Relaxed surfaces of Bi2Sn2S5 (Pnma)

Miller indices refer to the conventional cell with roughly a = 20.1 Å, b = 4.0 Å, c = 11.6 Å. A slab's termination, or an adsorbate's site, needn't be the most stable one. Unless it was free, the lattice is the bulk crystal's, which may come from another functional.

A (100) slab (8 Bi, 20 S and 8 Sn atoms), relaxed in r2SCAN with the first 18 atoms held:
36
Lattice="3.9943 0 0 0 11.587 0 0 0 33.8334" pbc="T T F"
S 0.999 10.146 12.306
Sn 0.999 3.498 12.375
S 2.996 5.076 13.485
Sn 2.996 11.458 13.618
Bi 0.999 7.287 14.424
S 0.999 2.237 14.55
S 2.996 8.755 15.379
Bi 2.996 3.863 15.824
S 0.999 5.727 16.473
S 2.996 11.52 17.361
Bi 0.999 9.656 18.009
S 0.999 2.961 18.455
S 2.996 8.03 19.284
Bi 2.996 1.494 19.409
Sn 0.999 5.665 20.216
S 0.999 10.87 20.349
S 2.996 4.352 21.527
Sn 2.996 9.291 21.458
S 2.996 5.835 7.224
Bi 0.999 7.572 7.999
S 0.999 2.705 8.196
Bi 2.996 4.068 9.174
S 2.996 9.327 9.174
Sn 0.999 0.107 10.082
S 0.999 6.448 10.292
Sn 2.996 8.067 11.345
S 2.996 1.434 11.378
Sn 0.999 2.273 22.488
S 0.999 7.228 22.455
S 2.996 0.655 23.542
Sn 2.996 5.901 23.752
S 0.999 3.533 24.66
Bi 0.999 9.861 24.66
S 2.996 8.499 25.638
Bi 2.996 1.779 25.835
S 0.999 0.042 26.61

A (301) slab (16 Bi, 40 S and 16 Sn atoms), relaxed in r2SCAN with the first 23 atoms held:
72
Lattice="3.9943 0 0 0 40.2351 0 0 0 25.7835" pbc="T T F"
S 2.996 5.787 10.719
S 0.999 16.458 10.965
Sn 0.999 12.768 11.311
S 2.996 19.448 11.475
S 0.999 10.584 12.555
Sn 2.996 17.263 12.719
S 2.996 13.573 13.065
Sn 0.999 0.682 13.342
S 0.999 24.244 13.311
Bi 0.999 5.242 13.445
Sn 0.999 21.022 13.471
Bi 0.999 32.547 13.485
S 2.996 30.798 13.571
Sn 0.999 36.853 13.624
S 2.996 3.195 13.727
S 2.996 7.178 13.824
S 2.996 34.931 13.788
S 2.996 39.122 13.814
S 2.996 27.411 13.891
Bi 2.996 11.347 14.475
S 0.999 18.547 14.6
Bi 2.996 25.031 14.875
Bi 0.999 15.011 14.99
S 2.996 4.03 7.29
S 0.999 14.178 7.419
Sn 0.999 11.456 7.553
Sn 0.999 26.88 7.617
Sn 0.999 30.97 7.611
S 2.996 20.842 7.73
Bi 0.999 22.526 7.67
Bi 0.999 35.427 7.76
S 2.996 24.979 7.934
S 2.996 33.317 7.923
S 2.996 37.324 7.921
S 2.996 17.342 8.032
S 2.996 29.123 7.977
S 0.999 8.249 8.611
Bi 2.996 2.07 8.798
Bi 0.999 5.467 8.93
Bi 2.996 14.948 9.011
S 2.996 11.489 9.242
Bi 0.999 18.607 9.526
S 0.999 22.926 10.224
S 0.999 26.959 10.175
S 0.999 31.152 10.183
S 0.999 2.901 10.304
Sn 2.996 8.664 10.329
S 0.999 35.284 10.311
S 0.999 39.468 10.359
Bi 2.996 24.82 10.539
Sn 2.996 33.26 10.454
Bi 2.996 37.77 10.505
Sn 2.996 29.113 10.61
S 2.996 21.674 15.353
Bi 0.999 28.788 15.362
S 0.999 0.867 16.002
S 0.999 12.649 15.959
S 0.999 5.1 16.089
S 0.999 32.873 16.073
S 0.999 36.833 16.148
Sn 2.996 3.26 16.278
S 0.999 9.251 16.328
Bi 2.996 7.558 16.352
Bi 2.996 34.777 16.362
Sn 2.996 39.378 16.421
Sn 2.996 18.671 16.505
S 2.996 15.827 16.564
S 0.999 26.547 16.881
Sn 0.999 22.039 17.228
S 2.996 29.548 17.181
S 0.999 19.822 18.125
Sn 2.996 27.425 18.443

A (201) slab (16 Bi, 40 S and 16 Sn atoms), relaxed in r2SCAN with the first 43 atoms held:
72
Lattice="3.9943 0 0 0 30.7826 0 0 0 31.7499" pbc="T T F"
S 0.999 17.354 11.525
S 0.999 29.846 11.544
S 2.996 13.769 12.125
S 2.996 26.261 12.144
Bi 2.996 0.893 12.283
S 0.999 2.956 12.394
S 2.996 20.192 12.593
Sn 2.996 23.881 12.952
S 0.999 7.202 13.126
Sn 2.996 5.351 13.249
Bi 2.996 17.739 13.555
Sn 2.996 9.394 13.743
S 0.999 11.313 13.946
Sn 0.999 27.429 14.403
Bi 2.996 13.596 14.695
Bi 0.999 21.239 14.755
S 0.999 15.329 14.942
S 0.999 30.623 14.857
S 0.999 24.784 15.042
S 0.999 18.716 15.27
S 2.996 2.84 16.027
S 2.996 27.554 16.255
S 2.996 6.226 16.355
S 2.996 21.715 16.44
Bi 2.996 0.317 16.542
Bi 0.999 7.96 16.602
Sn 2.996 24.909 16.893
S 2.996 10.243 17.35
Sn 0.999 12.161 17.554
Bi 0.999 3.816 17.741
Sn 0.999 16.205 18.047
S 2.996 14.353 18.17
Sn 0.999 28.457 18.345
S 0.999 1.363 18.704
S 2.996 18.599 18.902
Bi 0.999 20.662 19.013
S 0.999 7.786 19.171
S 0.999 26.077 19.152
S 2.996 4.202 19.771
S 2.996 22.492 19.752
Bi 2.996 9.616 19.91
S 0.999 11.679 20.021
S 2.996 28.915 20.219
S 0.999 21.883 7.054
S 2.996 24.865 8.388
Bi 2.996 22.296 8.644
S 2.996 28.264 8.703
Bi 0.999 29.92 8.983
S 2.996 1.528 9.72
Sn 0.999 3.357 9.875
Bi 0.999 25.738 10.086
Sn 0.999 7.427 10.509
S 2.996 5.676 10.587
Sn 0.999 19.721 10.828
S 0.999 23.339 11.143
S 2.996 9.905 11.282
Bi 0.999 11.957 11.469
Sn 2.996 1.819 20.534
S 0.999 15.889 20.71
Sn 2.996 14.135 20.788
Bi 2.996 26.52 21.22
Sn 2.996 18.191 21.419
S 0.999 20.024 21.574
Bi 2.996 22.395 22.314
Sn 0.999 5.423 22.366
Bi 0.999 30.018 22.464
S 0.999 24.052 22.617
S 0.999 2.77 22.71
S 0.999 27.477 22.918
S 2.996 5.448 24.045
S 2.996 30.57 24.09
Sn 2.996 2.778 24.485
